Relaxed structures: Ibam SiSe2(100) on P42/mnm TiO2(100)

1 cell of SiSe2(100) on 4 of TiO2(100), with [001] along [001]; the film is strained by +1.1% and −4.8% in the plane and +4.0% along its normal. The learned potential PET-MAD placed the film on the substrate, for up to three pairs of terminations. DFT then relaxed up to 6 Å on each side of the interface, with the rest of the substrate held and the rest of the film rigid, and the same atoms of each slab alone.

The interface (64 O, 24 Se, 12 Si and 32 Ti atoms), relaxed in r2SCAN+rVV10:
132
Lattice="5.9148 0 0 0 9.175 0 0 0 51.84" pbc="T T F"
O 2.956 1.715 6.585
O 5.913 1.715 6.585
O 2.956 6.302 6.585
O 5.913 6.302 6.585
Ti 1.475 2.211 7.56
Ti 4.433 2.211 7.56
Ti 1.475 6.798 7.56
Ti 4.433 6.798 7.56
O 0.003 3.413 8.341
O 2.96 3.413 8.341
O 0.003 8 8.341
O 2.96 8 8.341
O 1.48 1.005 8.928
O 4.437 1.005 8.928
O 1.48 5.592 8.928
O 4.437 5.592 8.928
Ti 2.948 4.555 9.801
Ti 5.905 4.555 9.801
Ti 2.948 9.142 9.801
Ti 5.905 9.142 9.801
O 1.478 3.74 10.696
O 4.436 3.74 10.696
O 1.478 8.327 10.696
O 4.436 8.327 10.696
O 0.001 1.45 11.21
O 2.958 1.45 11.21
O 0.001 6.037 11.21
O 2.958 6.037 11.21
Ti 1.479 2.294 12.115
Ti 4.436 2.294 12.115
Ti 1.479 6.881 12.115
Ti 4.436 6.881 12.115
O 0 3.192 13.013
O 2.957 3.192 13.013
O 0 7.779 13.013
O 2.957 7.779 13.013
O 1.479 0.898 13.511
O 4.436 0.898 13.511
O 1.479 5.485 13.511
O 4.436 5.485 13.511
Ti 0 0 14.409
Ti 2.957 0 14.409
Ti 0 4.588 14.409
Ti 2.957 4.588 14.409
O 1.479 3.689 15.307
O 4.436 3.689 15.307
O 1.479 8.277 15.307
O 4.436 8.277 15.307
O 0 1.396 15.804
O 2.957 1.396 15.804
O 0 5.983 15.804
O 2.957 5.983 15.804
Ti 1.479 2.294 16.702
Ti 4.436 2.294 16.702
Ti 1.479 6.881 16.702
Ti 4.436 6.881 16.702
O 0 3.192 17.6
O 2.957 3.192 17.6
O 0 7.779 17.6
O 2.957 7.779 17.6
O 1.479 0.898 18.098
O 4.436 0.898 18.098
O 1.479 5.485 18.098
O 4.436 5.485 18.098
Ti 0 0 18.996
Ti 2.957 0 18.996
Ti 0 4.588 18.996
Ti 2.957 4.588 18.996
O 1.479 3.728 19.901
O 4.436 3.728 19.901
O 1.478 8.318 19.887
O 4.437 8.318 19.887
O 0 1.43 20.429
O 2.957 1.429 20.432
O 0 6.024 20.406
O 2.958 6.022 20.406
Ti 1.478 2.261 21.324
Ti 4.437 2.261 21.324
Ti 1.48 6.856 21.297
Ti 4.435 6.857 21.297
O 0 7.896 22.148
O 2.957 7.897 22.141
O 0 3.301 22.185
O 2.957 3.299 22.187
O 1.479 5.7 22.749
O 4.436 5.7 22.75
O 1.472 1.107 22.784
O 4.443 1.107 22.785
Ti 0 4.521 23.549
Ti 2.957 4.524 23.546
Ti 2.957 9.076 23.547
Ti 0 9.07 23.551
O 1.478 4.037 24.532
O 4.436 4.037 24.532
O 1.487 8.496 24.475
O 4.427 8.496 24.475
Se 2.954 2.349 26.796
Se 5.912 0.023 27.084
Si 1.479 1.332 28.215
Si 4.428 1.331 28.215
Se 5.911 2.676 29.327
Se 2.953 0.272 29.608
Se 2.945 4.734 30.07
Se 5.903 7.056 30.095
Si 1.465 5.883 31.385
Si 4.426 5.884 31.384
Se 5.902 4.749 32.703
Se 2.946 7.01 32.705
Se 5.903 0.162 33.179
Se 2.944 2.427 33.182
Si 1.466 1.292 34.502
Si 4.424 1.293 34.503
Se 2.944 0.161 35.825
Se 5.903 2.423 35.827
Se 2.945 4.75 36.301
Se 5.901 7.014 36.304
Si 1.466 5.881 37.626
Si 4.423 5.88 37.625
Se 5.902 4.749 38.948
Se 2.946 7.01 38.949
Se 5.903 0.162 39.423
Se 2.944 2.427 39.427
Si 1.466 1.292 40.739
Si 4.422 1.293 40.74
Se 2.942 0.132 42.038
Se 5.902 2.453 42.036
Se 2.952 4.663 42.726
Se 5.907 7.068 42.718
Si 1.472 5.871 43.981
Si 4.429 5.871 43.982
Se 2.948 7.07 45.24
Se 5.907 4.684 45.253

The strained slab of Ibam SiSe2(100) alone (24 Se and 12 Si atoms), relaxed in r2SCAN+rVV10:
36
Lattice="5.9148 0 0 0 9.175 0 0 0 32" pbc="T T F"
Se 5.902 0.088 6.814
Se 2.944 2.481 6.826
Si 1.466 1.277 8.082
Si 4.423 1.278 8.082
Se 2.945 0.069 9.337
Se 5.902 2.477 9.345
Se 2.939 4.718 10.023
Se 5.897 7.044 10.028
Si 1.461 5.878 11.323
Si 4.419 5.88 11.322
Se 5.896 4.747 12.636
Se 2.94 7.008 12.638
Se 5.897 0.161 13.112
Se 2.938 2.425 13.115
Si 1.46 1.291 14.436
Si 4.418 1.292 14.437
Se 2.938 0.16 15.758
Se 5.897 2.421 15.76
Se 2.939 4.748 16.234
Se 5.895 7.013 16.238
Si 1.46 5.879 17.559
Si 4.417 5.878 17.558
Se 5.896 4.747 18.881
Se 2.94 7.008 18.883
Se 5.897 0.161 19.357
Se 2.938 2.425 19.36
Si 1.46 1.291 20.672
Si 4.416 1.292 20.674
Se 2.937 0.13 21.972
Se 5.896 2.451 21.97
Se 2.946 4.661 22.66
Se 5.901 7.066 22.651
Si 1.466 5.869 23.914
Si 4.423 5.869 23.915
Se 5.901 4.683 25.186
Se 2.942 7.069 25.174
